Relaxed crystal structures

TaO (Fm-3m), relaxed in r2SCAN:
{"group": "Fm-3m", "cell": {"a": 4.464}, "sites": [["Ta", "4a", 0, 0, 0], ["O", "4b", 0.5, 0.5, 0.5]]}

ReC (Fm-3m), no spin, relaxed in r2SCAN:
{"group": "Fm-3m", "cell": {"a": 4.331}, "sites": [["Re", "4a", 0, 0, 0], ["C", "4b", 0.5, 0.5, 0.5]]}
